Relaxed structures from a DFT study of these cases:
- a single Ru adatom on hydroxylated α-Al2O3(0001), with 15.3 bridging OH per nm²
- a 2-atom Ru cluster on hydroxylated α-Al2O3(0001), with 15.3 bridging OH per nm²
- a 3-atom Ru cluster on hydroxylated α-Al2O3(0001), with 15.3 bridging OH per nm²
- a 4-atom Ru cluster on hydroxylated α-Al2O3(0001), with 15.3 bridging OH per nm²
- a 5-atom Ru cluster on hydroxylated α-Al2O3(0001), with 15.3 bridging OH per nm²
- a 6-atom Ru cluster on hydroxylated α-Al2O3(0001), with 15.3 bridging OH per nm²

They can include metastable forms and reference structures, such as a clean host or a free molecule. Learned potentials proposed many of the starting structures, and made any amorphous part.

A slab (Al49H21O84Ru4, net moment 4 μB), relaxed in PBEsol with the first 35 atoms held:
158
Lattice="12.5758 0 0 -6.2879 10.891 0 0 0 26" pbc="T T F"
Al 0.001 0 2
Al 8.085 1.556 2
Al 3.594 3.112 2
Al -0.897 4.668 2
Al 7.187 6.224 2
Al 2.696 7.78 2
Al -1.796 9.336 2
O 11.002 0.59 2.137
O 1.299 1.069 2.137
O 3.871 1.453 2.137
O 6.511 2.146 2.137
O 9.383 2.625 2.137
O -0.621 3.009 2.137
O 2.019 3.702 2.137
O 4.892 4.181 2.137
O 7.464 4.565 2.137
O -2.472 5.258 2.137
O 0.401 5.737 2.137
O 2.972 6.121 2.137
O 5.612 6.814 2.137
O -4.091 7.293 2.137
O -1.519 7.677 2.137
O 1.121 8.369 2.137
O 3.994 8.848 2.137
O 6.565 9.233 2.137
O -3.37 9.925 2.137
O -0.498 10.404 2.137
O 2.074 10.788 2.137
Al 5.39 1.038 3.002
Al 0.899 2.594 3.002
Al 8.984 4.149 3.002
Al 4.492 5.705 3.002
Al 0.001 7.261 3.002
Al -4.49 8.817 3.002
Al 3.594 10.373 3.002
Al 2.698 0.518 3.29
Al 10.778 2.076 3.291
Al 6.289 3.632 3.293
Al 1.797 5.188 3.293
Al -2.694 6.743 3.294
Al 5.39 8.296 3.293
Al 0.899 9.854 3.295
O 4.278 0.065 4.291
O 6.787 0.554 4.294
O 9.6 0.934 4.294
O -0.222 1.624 4.283
O 2.296 2.11 4.282
O 5.109 2.486 4.287
O 7.867 3.178 4.291
O 10.381 3.668 4.292
O 0.61 4.043 4.287
O 3.38 4.737 4.282
O 5.891 5.224 4.286
O 8.703 5.599 4.29
O -1.116 6.292 4.293
O 1.397 6.781 4.29
O 4.211 7.158 4.288
O 6.972 7.843 4.285
O -3.092 8.338 4.291
O -0.279 8.714 4.295
O 2.477 9.403 4.294
O 4.984 9.898 4.285
O -4.766 10.266 4.286
Al -6.287 10.889 5.141
Al 8.084 1.555 5.168
Al 3.593 3.113 5.157
Al -0.901 4.668 5.17
Al 7.187 6.222 5.166
Al 2.699 7.778 5.17
Al -1.792 9.333 5.168
Al 5.389 1.037 5.626
Al 0.896 2.601 5.613
Al 8.978 4.152 5.625
Al 4.491 5.701 5.624
Al 0.001 7.259 5.629
Al -4.492 8.815 5.628
Al 3.588 10.372 5.63
O 2.213 3.604 6.445
O 6.531 9.441 6.437
O 8.361 0.123 6.492
O 11.182 0.491 6.51
O 1.087 0.958 6.454
O 3.868 1.659 6.481
O 6.696 2.03 6.491
O 9.193 2.522 6.489
O -0.622 3.213 6.499
O 4.712 4.065 6.477
O 7.462 4.786 6.484
O -2.284 5.137 6.495
O 0.214 5.621 6.484
O 2.974 6.348 6.479
O 5.797 6.693 6.483
O 8.305 7.186 6.486
O -1.519 7.9 6.488
O 1.306 8.259 6.491
O 3.808 8.746 6.492
O -3.163 9.822 6.489
O -0.691 10.309 6.52
Al 2.666 0.527 7.386
Al 10.758 2.082 7.409
Al 6.288 3.622 7.421
Al 1.807 5.183 7.405
Al -2.69 6.735 7.42
Al 5.39 8.282 7.419
Al 0.908 9.852 7.427
Al 3.576 3.132 7.735
Al 6.268 10.867 7.705
Al 8.062 1.575 7.759
Al -0.908 4.689 7.764
Al 7.163 6.233 7.75
Al 2.673 7.796 7.76
Al -1.809 9.344 7.758
O 2.386 2.014 8.506
H 0.444 2.175 8.535
O -4.748 10.349 8.451
O 9.624 1.1 8.614
O 5.106 2.617 8.594
O 0.643 4.186 8.575
O 3.176 4.655 8.644
O 6.024 5.098 8.636
O 8.71 5.748 8.602
O 1.534 6.66 8.631
O 4.218 7.31 8.603
O 6.765 7.759 8.643
O -0.268 8.865 8.607
O 6.937 0.441 8.658
H 4.846 0.646 8.736
O -0.306 1.538 8.741
O 7.668 3.104 8.662
O -2.024 3.533 8.65
H 8.418 3.745 8.675
H 3.941 5.278 8.678
O -1.317 6.214 8.662
H -0.544 6.829 8.684
O -2.944 8.226 8.653
H 7.524 8.389 8.664
O 2.28 9.327 8.668
O 5.157 9.782 8.661
H 3.053 9.941 8.692
O -2.194 10.882 8.791
H 7.356 0.135 9.479
H 9.737 1.408 9.526
H 2.429 1.913 9.507
H 5.207 2.877 9.522
H -1.642 3.282 9.508
H 0.882 4.288 9.509
H 6.423 4.796 9.469
H 8.859 6.045 9.511
H 1.921 6.342 9.463
H 4.395 7.606 9.507
H -2.543 7.92 9.485
H -0.092 9.111 9.526
H 5.598 9.53 9.499
H -4.668 10.383 9.458
Ru 3.142 0.205 10.786
Ru 0.502 1.096 10.757
Ru -4.94 10.196 11.835
Ru 2.238 1.95 11.909

A slab (Al49H21O84Ru4, net moment 8 μB), relaxed in rev-vdW-DF2 with the first 35 atoms held:
158
Lattice="12.5758 0 0 -6.2879 10.891 0 0 0 26" pbc="T T F"
Al 0.001 0 2
Al 8.085 1.556 2
Al 3.594 3.112 2
Al -0.897 4.668 2
Al 7.187 6.224 2
Al 2.696 7.78 2
Al -1.796 9.336 2
O 11.002 0.59 2.137
O 1.299 1.069 2.137
O 3.871 1.453 2.137
O 6.511 2.146 2.137
O 9.383 2.625 2.137
O -0.621 3.009 2.137
O 2.019 3.702 2.137
O 4.892 4.181 2.137
O 7.464 4.565 2.137
O -2.472 5.258 2.137
O 0.401 5.737 2.137
O 2.972 6.121 2.137
O 5.612 6.814 2.137
O -4.091 7.293 2.137
O -1.519 7.677 2.137
O 1.121 8.369 2.137
O 3.994 8.848 2.137
O 6.565 9.233 2.137
O -3.37 9.925 2.137
O -0.498 10.404 2.137
O 2.074 10.788 2.137
Al 5.39 1.038 3.002
Al 0.899 2.594 3.002
Al 8.984 4.149 3.002
Al 4.492 5.705 3.002
Al 0.001 7.261 3.002
Al -4.49 8.817 3.002
Al 3.594 10.373 3.002
Al 2.697 0.519 3.298
Al 10.779 2.076 3.299
Al 6.289 3.632 3.301
Al 1.798 5.188 3.301
Al -2.695 6.743 3.302
Al 5.39 8.297 3.301
Al 0.899 9.854 3.302
O 4.278 0.064 4.299
O 6.789 0.554 4.303
O 9.599 0.935 4.304
O -0.224 1.623 4.293
O 2.298 2.111 4.292
O 5.109 2.488 4.298
O 7.866 3.177 4.302
O 10.382 3.668 4.301
O 0.61 4.045 4.297
O 3.379 4.736 4.293
O 5.892 5.224 4.296
O 8.702 5.601 4.3
O -1.117 6.291 4.302
O 1.399 6.78 4.3
O 4.211 7.159 4.299
O 6.971 7.843 4.296
O -3.091 8.337 4.301
O -0.28 8.715 4.304
O 2.476 9.402 4.303
O 4.987 9.897 4.295
O -4.768 10.268 4.295
Al 8.085 1.555 5.182
Al 3.593 3.112 5.173
Al -0.9 4.668 5.183
Al 7.187 6.223 5.179
Al 2.698 7.778 5.183
Al -1.793 9.333 5.181
Al -6.286 10.89 5.16
Al 5.39 1.036 5.641
Al 0.895 2.6 5.632
Al 8.978 4.152 5.642
Al 4.491 5.702 5.641
Al 0.001 7.259 5.645
Al -4.491 8.817 5.643
Al 3.589 10.373 5.645
O 8.361 0.12 6.513
O 11.179 0.49 6.527
O 1.091 0.961 6.476
O 3.87 1.659 6.5
O 6.695 2.032 6.511
O 9.195 2.521 6.51
O -0.624 3.216 6.518
O 2.211 3.604 6.471
O 4.712 4.067 6.501
O 7.461 4.785 6.505
O -2.286 5.141 6.511
O 0.215 5.624 6.506
O 2.973 6.344 6.502
O 5.796 6.697 6.504
O 8.304 7.188 6.507
O -1.52 7.897 6.508
O 1.305 8.259 6.511
O 3.809 8.745 6.511
O 6.539 9.443 6.466
O -3.166 9.823 6.509
O -0.685 10.306 6.534
Al 2.674 0.529 7.418
Al 10.762 2.079 7.439
Al 6.289 3.624 7.447
Al 1.806 5.181 7.432
Al -2.692 6.736 7.443
Al 5.392 8.288 7.439
Al 0.908 9.85 7.451
Al 6.269 10.882 7.739
Al 8.061 1.574 7.782
Al 3.576 3.13 7.764
Al -0.912 4.689 7.786
Al 7.163 6.234 7.776
Al 2.675 7.795 7.784
Al -1.809 9.344 7.78
O 2.393 2.011 8.543
O -4.748 10.39 8.505
O 9.616 1.098 8.646
H 0.409 2.174 8.624
O 5.11 2.625 8.622
O 0.635 4.186 8.61
O 8.709 5.752 8.631
O 4.22 7.312 8.633
O -0.269 8.861 8.634
O 6.929 0.445 8.681
O 7.668 3.1 8.693
O -2.042 3.547 8.673
H 8.421 3.733 8.715
O 3.175 4.65 8.681
O 6.022 5.106 8.667
H 3.937 5.272 8.722
O -1.318 6.212 8.693
O 1.534 6.662 8.662
H -0.552 6.83 8.724
O 6.771 7.763 8.677
O -2.955 8.232 8.675
H 7.538 8.378 8.696
O 2.281 9.323 8.698
O 5.151 9.785 8.682
H 3.047 9.939 8.735
H 4.859 0.63 8.751
O -0.347 1.538 8.758
O -2.183 10.876 8.797
H 7.311 0.165 9.529
H 2.449 1.892 9.531
H -1.695 3.312 9.549
H 0.853 4.32 9.544
H 6.394 4.826 9.519
H 8.867 6.014 9.549
H 1.896 6.371 9.514
H 4.389 7.59 9.544
H -2.595 7.952 9.532
H 5.577 9.53 9.524
H -4.654 10.388 9.498
H 9.726 1.394 9.562
H 5.226 2.868 9.552
H -0.093 9.087 9.558
Ru 3.32 0.094 10.981
Ru 0.217 1.074 10.985
Ru 2.193 1.942 11.819
Ru -4.958 10.08 11.779

A slab (Al49H21O84Ru4), relaxed in PBEsol with the first 35 atoms held:
158
Lattice="12.5758 0 0 -6.2879 10.891 0 0 0 26" pbc="T T F"
Al 0.001 0 2
Al 8.085 1.556 2
Al 3.594 3.112 2
Al -0.897 4.668 2
Al 7.187 6.224 2
Al 2.696 7.78 2
Al -1.796 9.336 2
O 11.002 0.59 2.137
O 1.299 1.069 2.137
O 3.871 1.453 2.137
O 6.511 2.146 2.137
O 9.383 2.625 2.137
O -0.621 3.009 2.137
O 2.019 3.702 2.137
O 4.892 4.181 2.137
O 7.464 4.565 2.137
O -2.472 5.258 2.137
O 0.401 5.737 2.137
O 2.972 6.121 2.137
O 5.612 6.814 2.137
O -4.091 7.293 2.137
O -1.519 7.677 2.137
O 1.121 8.369 2.137
O 3.994 8.848 2.137
O 6.565 9.233 2.137
O -3.37 9.925 2.137
O -0.498 10.404 2.137
O 2.074 10.788 2.137
Al 5.39 1.038 3.002
Al 0.899 2.594 3.002
Al 8.984 4.149 3.002
Al 4.492 5.705 3.002
Al 0.001 7.261 3.002
Al -4.49 8.817 3.002
Al 3.594 10.373 3.002
Al 2.694 0.522 3.29
Al 10.78 2.076 3.293
Al 6.29 3.631 3.293
Al 1.797 5.188 3.294
Al -2.695 6.74 3.293
Al 5.39 8.297 3.294
Al 0.901 9.854 3.292
O 4.274 0.069 4.285
O 6.79 0.556 4.285
O 9.604 0.929 4.287
O -0.219 1.625 4.287
O 2.296 2.113 4.286
O 5.111 2.488 4.286
O 7.87 3.177 4.292
O 10.38 3.671 4.288
O 0.614 4.047 4.287
O 3.378 4.735 4.288
O 5.889 5.223 4.288
O 8.7 5.602 4.29
O -1.12 6.295 4.294
O 1.395 6.782 4.288
O 4.211 7.155 4.289
O 6.97 7.847 4.293
O -3.097 8.339 4.293
O -0.283 8.711 4.29
O 2.479 9.4 4.291
O 4.994 9.888 4.29
O -4.773 10.266 4.29
Al -1.795 9.341 5.149
Al -0.001 0.002 5.16
Al 8.094 1.551 5.167
Al 3.594 3.112 5.166
Al -0.9 4.668 5.172
Al 7.185 6.221 5.166
Al 2.696 7.774 5.167
Al 5.399 1.042 5.611
Al 0.892 2.605 5.623
Al 8.983 4.144 5.627
Al 4.484 5.699 5.627
Al -0.008 7.263 5.629
Al -4.494 8.816 5.622
Al 3.595 10.365 5.627
O 8.365 0.116 6.481
O 11.194 0.466 6.487
O 1.104 0.959 6.469
O 3.876 1.681 6.464
O 6.706 2.022 6.484
O 9.209 2.513 6.486
O -0.623 3.239 6.482
O 2.206 3.597 6.476
O 4.71 4.067 6.486
O 7.459 4.777 6.482
O -2.296 5.149 6.49
O 0.205 5.636 6.487
O 2.964 6.344 6.478
O 5.796 6.691 6.488
O 8.288 7.189 6.498
O -1.547 7.91 6.487
O 1.301 8.259 6.488
O 3.813 8.737 6.489
O 6.571 9.44 6.497
O -3.191 9.849 6.493
O -0.675 10.299 6.474
Al 2.688 0.584 7.374
Al 10.8 2.071 7.416
Al 6.293 3.601 7.418
Al 1.792 5.189 7.418
Al -2.713 6.739 7.42
Al 5.391 8.278 7.422
Al 0.913 9.849 7.423
Al -1.791 9.364 7.71
Al 6.272 10.889 7.743
Al 8.085 1.565 7.753
Al 3.57 3.151 7.763
Al -0.929 4.708 7.764
Al 7.14 6.19 7.751
Al 2.672 7.795 7.755
H 4.881 0.747 8.536
O 4.172 0.048 8.627
O 6.946 0.434 8.641
O 9.631 1.074 8.595
O -0.39 1.529 8.648
O 2.414 2.013 8.58
O 5.116 2.594 8.571
O -2.043 3.547 8.649
O 0.615 4.212 8.594
O 6.011 5.058 8.633
O 8.703 5.777 8.603
O -1.357 6.252 8.647
O 1.529 6.671 8.634
O 4.212 7.296 8.595
O -3.058 8.347 8.624
O -0.289 8.857 8.594
H -4.275 9.601 8.603
H 0.387 2.141 8.66
O 7.676 3.087 8.657
H 8.442 3.708 8.678
O 3.168 4.67 8.659
H 3.927 5.302 8.68
H -0.604 6.889 8.691
O 6.717 7.679 8.707
O 2.282 9.325 8.658
O 5.169 9.753 8.655
H 3.041 9.955 8.674
O -4.73 10.486 8.662
H 7.571 8.137 8.835
H 7.347 0.12 9.469
H 9.8 1.337 9.51
H 2.612 1.688 9.501
H 5.26 2.744 9.518
H -1.617 3.251 9.471
H 0.818 4.42 9.516
H 6.391 4.766 9.477
H 8.908 5.993 9.524
H 1.92 6.374 9.472
H 4.392 7.552 9.511
H -0.201 9.1 9.531
H 5.579 9.459 9.488
H -2.808 8.301 9.574
Ru -2.351 10.823 10.818
Ru -4.517 10.73 10.905
Ru -2.262 10.78 13.069
Ru -4.435 10.693 13.153

A slab (Al49H21O84Ru4), relaxed in rev-vdW-DF2 with the first 35 atoms held:
158
Lattice="12.5758 0 0 -6.2879 10.891 0 0 0 26" pbc="T T F"
Al 0.001 0 2
Al 8.085 1.556 2
Al 3.594 3.112 2
Al -0.897 4.668 2
Al 7.187 6.224 2
Al 2.696 7.78 2
Al -1.796 9.336 2
O 11.002 0.59 2.137
O 1.299 1.069 2.137
O 3.871 1.453 2.137
O 6.511 2.146 2.137
O 9.383 2.625 2.137
O -0.621 3.009 2.137
O 2.019 3.702 2.137
O 4.892 4.181 2.137
O 7.464 4.565 2.137
O -2.472 5.258 2.137
O 0.401 5.737 2.137
O 2.972 6.121 2.137
O 5.612 6.814 2.137
O -4.091 7.293 2.137
O -1.519 7.677 2.137
O 1.121 8.369 2.137
O 3.994 8.848 2.137
O 6.565 9.233 2.137
O -3.37 9.925 2.137
O -0.498 10.404 2.137
O 2.074 10.788 2.137
Al 5.39 1.038 3.002
Al 0.899 2.594 3.002
Al 8.984 4.149 3.002
Al 4.492 5.705 3.002
Al 0.001 7.261 3.002
Al -4.49 8.817 3.002
Al 3.594 10.373 3.002
Al 2.694 0.522 3.298
Al 10.78 2.076 3.3
Al 6.29 3.631 3.301
Al 1.797 5.187 3.302
Al -2.695 6.74 3.302
Al 5.39 8.297 3.302
Al 0.901 9.854 3.299
O 4.273 0.066 4.296
O 6.791 0.556 4.296
O 9.602 0.931 4.297
O -0.22 1.624 4.297
O 2.297 2.114 4.295
O 5.11 2.489 4.295
O 7.869 3.176 4.301
O 10.381 3.67 4.298
O 0.613 4.048 4.297
O 3.377 4.734 4.297
O 5.891 5.224 4.299
O 8.7 5.603 4.301
O -1.12 6.293 4.304
O 1.396 6.781 4.298
O 4.21 7.156 4.299
O 6.969 7.845 4.303
O -3.095 8.338 4.303
O -0.284 8.713 4.298
O 2.478 9.399 4.301
O 4.996 9.889 4.299
O -4.774 10.267 4.3
Al -0.001 0.002 5.173
Al 8.093 1.552 5.181
Al 3.594 3.114 5.18
Al -0.9 4.668 5.186
Al 7.186 6.22 5.183
Al 2.696 7.774 5.183
Al -1.795 9.339 5.164
Al 5.399 1.042 5.628
Al 0.892 2.605 5.638
Al 8.982 4.144 5.644
Al 4.486 5.701 5.645
Al -0.006 7.261 5.644
Al -4.495 8.814 5.639
Al 3.594 10.365 5.643
O 8.365 0.115 6.503
O 11.192 0.469 6.505
O 1.106 0.961 6.488
O 3.876 1.677 6.484
O 6.703 2.026 6.503
O 9.209 2.513 6.506
O -0.626 3.235 6.503
O 2.205 3.598 6.495
O 4.71 4.069 6.505
O 7.46 4.777 6.505
O -2.296 5.149 6.511
O 0.207 5.634 6.508
O 2.964 6.342 6.5
O 5.795 6.695 6.513
O 8.291 7.189 6.521
O -1.541 7.906 6.505
O 1.3 8.26 6.506
O 3.812 8.738 6.51
O 6.57 9.438 6.52
O -3.194 9.841 6.518
O -0.675 10.299 6.495
Al 2.691 0.578 7.399
Al 10.796 2.07 7.443
Al 6.291 3.604 7.446
Al 1.792 5.186 7.444
Al -2.709 6.742 7.447
Al 0.913 9.85 7.446
Al 5.387 8.28 7.453
Al -1.789 9.358 7.738
Al 12.559 0 7.765
Al 8.082 1.568 7.778
Al 3.573 3.149 7.787
Al -0.928 4.702 7.789
Al 7.146 6.196 7.78
Al 2.667 7.795 7.782
H 4.899 0.701 8.578
O 9.625 1.075 8.626
O 2.417 2.014 8.607
O 5.115 2.608 8.604
O 0.616 4.208 8.624
O 8.705 5.776 8.634
O 4.205 7.3 8.626
O -0.282 8.86 8.62
H -4.311 9.593 8.634
O 4.165 0.035 8.662
O 6.933 0.443 8.665
O -0.392 1.526 8.678
H 0.375 2.144 8.704
O 7.675 3.087 8.688
O -2.05 3.551 8.676
H 8.438 3.707 8.721
O 3.168 4.666 8.688
O 6.008 5.068 8.658
H 3.925 5.293 8.721
O -1.348 6.243 8.681
O 1.52 6.674 8.661
H -0.588 6.865 8.729
O 6.705 7.672 8.748
O -3.031 8.325 8.656
O 2.279 9.324 8.689
O 5.159 9.762 8.678
H 3.037 9.95 8.719
O -4.734 10.486 8.682
H 7.524 8.142 8.972
H 7.29 0.162 9.523
H 9.79 1.32 9.547
H 2.609 1.728 9.535
H -1.662 3.278 9.523
H 6.345 4.801 9.528
H 1.875 6.4 9.522
H 4.39 7.522 9.549
H 5.513 9.506 9.547
H 5.252 2.744 9.555
H 0.814 4.393 9.552
H 8.905 5.961 9.562
H -2.751 8.207 9.587
H -0.17 9.069 9.561
Ru -2.36 10.836 10.896
Ru -4.589 10.784 10.964
Ru -2.287 10.844 13.118
Ru -4.538 10.798 13.181

A slab (Al49H21O84Ru5, net moment 2 μB), relaxed in r2SCAN+rVV10 with the first 35 atoms held:
159
Lattice="12.5758 0 0 -6.2879 10.891 0 0 0 26" pbc="T T F"
Al 0.001 0 2
Al 8.085 1.556 2
Al 3.594 3.112 2
Al -0.897 4.668 2
Al 7.187 6.224 2
Al 2.696 7.78 2
Al -1.796 9.336 2
O 11.002 0.59 2.137
O 1.299 1.069 2.137
O 3.871 1.453 2.137
O 6.511 2.146 2.137
O 9.383 2.625 2.137
O -0.621 3.009 2.137
O 2.019 3.702 2.137
O 4.892 4.181 2.137
O 7.464 4.565 2.137
O -2.472 5.258 2.137
O 0.401 5.737 2.137
O 2.972 6.121 2.137
O 5.612 6.814 2.137
O -4.091 7.293 2.137
O -1.519 7.677 2.137
O 1.121 8.369 2.137
O 3.994 8.848 2.137
O 6.565 9.233 2.137
O -3.37 9.925 2.137
O -0.498 10.404 2.137
O 2.074 10.788 2.137
Al 5.39 1.038 3.002
Al 0.899 2.594 3.002
Al 8.984 4.149 3.002
Al 4.492 5.705 3.002
Al 0.001 7.261 3.002
Al -4.49 8.817 3.002
Al 3.594 10.373 3.002
Al 2.695 0.519 3.28
Al 10.779 2.072 3.279
Al 6.288 3.63 3.28
Al 1.8 5.187 3.278
Al -2.695 6.745 3.277
Al 5.39 8.299 3.28
Al 0.899 9.855 3.28
O 4.275 0.065 4.28
O 6.788 0.559 4.281
O 9.596 0.936 4.282
O -0.217 1.622 4.281
O 2.296 2.116 4.277
O 5.107 2.487 4.28
O 7.869 3.176 4.283
O 10.379 3.672 4.278
O 0.614 4.044 4.273
O 3.378 4.732 4.279
O 5.891 5.225 4.278
O 8.698 5.599 4.282
O -1.113 6.29 4.275
O 1.402 6.785 4.276
O 4.21 7.155 4.278
O 6.971 7.845 4.279
O -3.091 8.338 4.279
O -0.284 8.712 4.279
O 2.48 9.401 4.282
O 4.992 9.896 4.278
O -4.776 10.268 4.278
Al -0.895 4.668 5.128
Al 8.082 1.553 5.159
Al 3.595 3.11 5.155
Al 7.181 6.223 5.154
Al 2.703 7.778 5.156
Al -1.796 9.338 5.157
Al -6.287 10.889 5.157
Al 5.384 1.036 5.618
Al 0.901 2.59 5.609
Al 8.974 4.152 5.604
Al 4.493 5.704 5.614
Al 0.009 7.269 5.599
Al -4.498 8.822 5.611
Al 3.59 10.37 5.614
O 8.363 0.123 6.47
O 11.18 0.479 6.469
O 1.107 0.964 6.467
O 3.861 1.673 6.462
O 6.695 2.032 6.478
O 9.19 2.532 6.48
O -0.627 3.233 6.456
O 2.201 3.592 6.464
O 4.702 4.072 6.465
O 7.461 4.778 6.475
O -2.274 5.161 6.46
O 0.233 5.632 6.451
O 2.977 6.347 6.465
O 5.802 6.696 6.469
O 8.295 7.179 6.457
O -1.515 7.897 6.46
O 1.309 8.256 6.467
O 3.814 8.742 6.467
O 6.564 9.458 6.468
O -3.187 9.81 6.468
O -0.686 10.294 6.471
Al 2.691 0.515 7.399
Al 10.772 2.067 7.384
Al 6.268 3.621 7.402
Al 1.824 5.189 7.403
Al -2.703 6.762 7.351
Al 5.402 8.293 7.4
Al 0.901 9.845 7.398
Al 12.548 0.033 7.735
Al 8.055 1.562 7.738
Al 3.555 3.126 7.728
Al -0.849 4.683 7.67
Al 7.181 6.227 7.73
Al 2.686 7.8 7.729
Al -1.822 9.355 7.738
H 9.698 4.149 8.443
H -0.485 6.909 8.49
O 6.929 0.419 8.606
O 9.603 1.137 8.58
O -0.451 1.576 8.613
O 2.423 1.999 8.6
O 5.082 2.643 8.561
O -2.062 3.627 8.59
O 0.637 4.206 8.556
O 3.177 4.656 8.622
O 6.04 5.112 8.604
O 8.758 5.721 8.552
O -1.222 6.265 8.58
O 1.541 6.673 8.592
O 4.224 7.324 8.573
O 6.781 7.749 8.625
O -2.964 8.204 8.569
O -0.28 8.859 8.569
O 2.275 9.316 8.627
O 5.141 9.78 8.61
O -4.78 10.444 8.577
O -2.231 10.871 8.631
H 4.806 0.599 8.666
H 0.302 2.188 8.668
O 7.566 3.03 8.672
H 3.932 5.268 8.653
H 7.532 8.368 8.655
H 3.028 9.929 8.67
H 8.158 3.666 9.08
H 7.284 0.161 9.46
H 9.793 1.36 9.494
H 2.769 1.75 9.46
H 5.284 2.83 9.477
H 0.705 4.396 9.499
H 6.299 4.9 9.503
H 8.948 5.901 9.502
H 1.828 6.416 9.473
H 4.374 7.57 9.487
H -2.787 7.947 9.487
H -0.118 9.078 9.489
H 5.505 9.523 9.461
H -4.61 10.684 9.489
Ru -1.893 3.843 10.801
Ru -1.418 6.045 10.752
Ru 9.382 5.325 12.251
Ru -1.424 3.787 13.034
Ru -0.933 5.995 12.987

A slab (Al49H21O84Ru5), relaxed in r2SCAN+rVV10 with the first 35 atoms held:
159
Lattice="12.5758 0 0 -6.2879 10.891 0 0 0 26" pbc="T T F"
Al 0.001 0 2
Al 8.085 1.556 2
Al 3.594 3.112 2
Al -0.897 4.668 2
Al 7.187 6.224 2
Al 2.696 7.78 2
Al -1.796 9.336 2
O 11.002 0.59 2.137
O 1.299 1.069 2.137
O 3.871 1.453 2.137
O 6.511 2.146 2.137
O 9.383 2.625 2.137
O -0.621 3.009 2.137
O 2.019 3.702 2.137
O 4.892 4.181 2.137
O 7.464 4.565 2.137
O -2.472 5.258 2.137
O 0.401 5.737 2.137
O 2.972 6.121 2.137
O 5.612 6.814 2.137
O -4.091 7.293 2.137
O -1.519 7.677 2.137
O 1.121 8.369 2.137
O 3.994 8.848 2.137
O 6.565 9.233 2.137
O -3.37 9.925 2.137
O -0.498 10.404 2.137
O 2.074 10.788 2.137
Al 5.39 1.038 3.002
Al 0.899 2.594 3.002
Al 8.984 4.149 3.002
Al 4.492 5.705 3.002
Al 0.001 7.261 3.002
Al -4.49 8.817 3.002
Al 3.594 10.373 3.002
Al 2.695 0.519 3.284
Al 10.781 2.074 3.282
Al 6.286 3.629 3.279
Al 1.798 5.188 3.282
Al -2.691 6.745 3.279
Al 5.39 8.3 3.28
Al 0.898 9.853 3.282
O 4.276 0.063 4.283
O 6.787 0.558 4.28
O 9.597 0.938 4.285
O -0.217 1.622 4.287
O 2.296 2.113 4.278
O 5.105 2.487 4.279
O 7.87 3.173 4.279
O 10.382 3.666 4.277
O 0.612 4.042 4.279
O 3.375 4.736 4.275
O 5.889 5.229 4.275
O 8.7 5.598 4.274
O -1.11 6.289 4.277
O 1.403 6.787 4.277
O 4.21 7.16 4.279
O 6.971 7.846 4.274
O -3.092 8.337 4.278
O -0.281 8.713 4.279
O 2.482 9.405 4.284
O 4.994 9.897 4.284
O -4.777 10.266 4.284
Al 8.079 1.553 5.148
Al 3.59 3.112 5.15
Al -0.896 4.667 5.147
Al 7.187 6.225 5.132
Al 0.002 0 5.163
Al 2.699 7.783 5.156
Al -1.793 9.332 5.16
Al 5.379 1.029 5.617
Al 0.895 2.589 5.619
Al 8.983 4.149 5.598
Al 4.49 5.714 5.608
Al 0.01 7.266 5.611
Al -4.492 8.817 5.612
Al 3.595 10.379 5.618
O 4.685 4.072 6.442
O 7.443 4.759 6.441
O -2.268 5.142 6.444
O 8.362 0.129 6.47
O 11.184 0.482 6.48
O 1.112 0.955 6.47
O 3.864 1.671 6.468
O 6.688 2.031 6.474
O 9.193 2.541 6.495
O -0.621 3.235 6.483
O 2.2 3.588 6.463
O 0.244 5.63 6.455
O 2.982 6.354 6.461
O 5.809 6.721 6.461
O 8.296 7.174 6.455
O -1.515 7.9 6.454
O 1.312 8.262 6.471
O 3.811 8.748 6.47
O 6.568 9.441 6.484
O -3.185 9.806 6.469
O -0.684 10.296 6.475
Al 2.697 0.505 7.402
Al 10.787 2.083 7.423
Al 6.219 3.617 7.37
Al 1.832 5.197 7.396
Al -2.669 6.736 7.364
Al 5.383 8.302 7.394
Al 0.895 9.851 7.405
Al -0.018 0.033 7.743
Al 8.07 1.561 7.711
Al 3.542 3.116 7.726
Al -0.832 4.705 7.713
Al 7.179 6.201 7.675
Al 2.684 7.808 7.736
Al -1.825 9.338 7.745
H 9.781 4.213 8.486
O 6.021 5.112 8.531
O 8.748 5.652 8.47
O 6.943 0.457 8.62
O 9.602 1.161 8.598
O -0.437 1.562 8.624
O 2.425 1.987 8.607
O 5.077 2.664 8.585
O 7.599 3.081 8.648
H 8.163 3.874 8.612
O 0.668 4.21 8.567
O 3.188 4.655 8.613
H 3.962 5.243 8.635
O -1.298 6.213 8.582
O 1.566 6.674 8.607
O 4.241 7.336 8.565
O -2.972 8.185 8.569
H 7.595 8.362 8.614
O -0.276 8.878 8.572
O 2.274 9.33 8.627
O 5.153 9.771 8.602
O -4.77 10.423 8.575
O -2.231 10.86 8.635
H 4.806 0.585 8.69
H 0.309 2.18 8.693
O -2.014 3.655 8.681
H -0.582 6.865 8.66
O 6.853 7.724 8.706
H 3.023 9.947 8.673
H 8.865 5.863 9.441
H 7.308 0.172 9.464
H 9.755 1.458 9.505
H 2.783 1.733 9.462
H 5.208 3.009 9.474
H 0.805 4.414 9.492
H 6.193 5.019 9.499
H 1.908 6.404 9.463
H 4.405 7.463 9.502
H -2.814 7.908 9.484
H -0.125 9.072 9.498
H 5.413 9.563 9.502
H -4.583 10.625 9.492
Ru 7.329 6.904 10.798
Ru 7.846 3.061 10.91
Ru 9.926 3.955 10.889
Ru 9.174 5.878 11.818
Ru 6.976 4.901 11.879
